Relaxed structures from a DFT study of the gas-phase reaction MoO2Br2 + SiH3OH → MoO2(OSiH3)Br + HBr; second reactant: a molecular model of a lone silanol, in its smallest model, surface modeled: silica

They can include metastable forms and fragments. Learned potentials proposed many of the starting structures.

A free molecule (1 Br, 3 H, 1 Mo, 3 O and 1 Si atoms, singlet), relaxed in ωB97X-D3(BJ):
9
pbc="F F F"
Mo 0.871 0.827 1.06
Br -0.305 2.412 2.427
O 1.165 -0.551 1.945
O 2.345 1.454 0.613
O -0.119 0.399 -0.438
Si -0.838 -0.872 -1.235
H -0.879 -2.038 -0.32
H -0.035 -1.183 -2.44
H -2.206 -0.449 -1.612

The reactants' complex (2 Br, 4 H, 1 Mo, 3 O and 1 Si atoms, singlet), relaxed in ωB97X-D3(BJ):
11
pbc="F F F"
Mo 0.597 -1.102 1.299
Br -1.011 0.535 2.118
Br 0.256 -3.093 -0.085
O 2.027 -0.356 0.924
O 0.898 -1.88 2.731
O -0.288 -0.211 -0.719
H -0.265 -0.854 -1.439
Si -0.516 1.417 -1.109
H -1.907 1.819 -0.82
H 0.459 2.206 -0.333
H -0.251 1.518 -2.566
